Crystal record: Cd2Ga8Sb8TeS (Pm)

Cd2Ga8Sb8TeS was built from CdGa4Sb4S (R3m; itself a constructed crystal) by replacing 50% of the S by Te in an ordered pattern.

We optimised the atoms and lattice with plane-wave r2SCAN in VASP, keeping the symmetry. For comparison we relaxed it with the hybrid HSE06 (VASP) and PBEsol (VASP).

Computing times, on virtual CPUs of a shared AMD EPYC server
Method | k-points | One run
r2SCAN (VASP) | 5×3×1 | 5.5 min on 4 CPUs
PBEsol (VASP) | 5×3×1 | 7.9 min on 1 CPU
TPSS (VASP) | 5×3×1 | 28 min on 2 CPUs
HSE06 (VASP) | 4×2×1 | 20 min on 16 CPUs
r2SCANh (VASP) | 3×2×1 | 3.1 min on 16 CPUs
One run is the wall time to compute the 20-atom cell from scratch, at fixed geometry with those k-points, plus any analysis of its bands, orbitals and charges, which differs between methods. Semilocal runs correct the energies, forces and stresses of HSE06 (VASP) for a coarse k-mesh, and a single run's time leaves them out.

Spin-orbit coupling is left out of the properties listed below, though the crystal holds Sb and Te. The formation energy's elemental references include the S8 molecule. The HSE06 k-mesh is coarse, which can put its gap about 0.05 eV off.

The crystal is monoclinic (Pm). Its primitive cell in POSCAR format:
Cd2Ga8Sb8TeS
1.0
2.1773 0 -3.7712
-6.4988 0.01 -3.7521
2.1459 17.7699 1.2389
Te S Ga Cd Sb
1 1 8 2 8
Direct
0.5 0.8489 0.0498
0 0.3549 0.054
0 0.1974 0.5862
0.5 0.6945 0.5901
0.5 0.8992 0.1972
0 0.3941 0.1853
0.5 0.0945 0.7832
0 0.5949 0.7904
0 0.7938 0.3908
0.5 0.2988 0.3875
0 0.0226 0.9896
0.5 0.4749 0.9944
0 0.1467 0.4362
0.5 0.6457 0.4407
0.5 0.046 0.6344
0 0.5454 0.64
0 0.7423 0.2414
0.5 0.2501 0.2376
0 0.9486 0.834
0.5 0.4403 0.8381

Property | r2SCAN | HSE06 | PBEsol
Band gap (eV) | 0.38 | 0.73 | 0.00
Formation energy (eV/atom) | −0.300 | −0.318 | −0.177
Volume per atom (Å³) | 29.04 | 29.11 | 28.74
Harmonic-mean electron mass (m_e) | 0.030 | n/a | n/a

In r2SCAN the valence edge is mainly Sb p and Ga p; the conduction edge is mainly Ga s and Sb s.

At 0 K, the machine-learned potential PET-OMAD-S finds no imaginary vibration in a supercell of 40 atoms.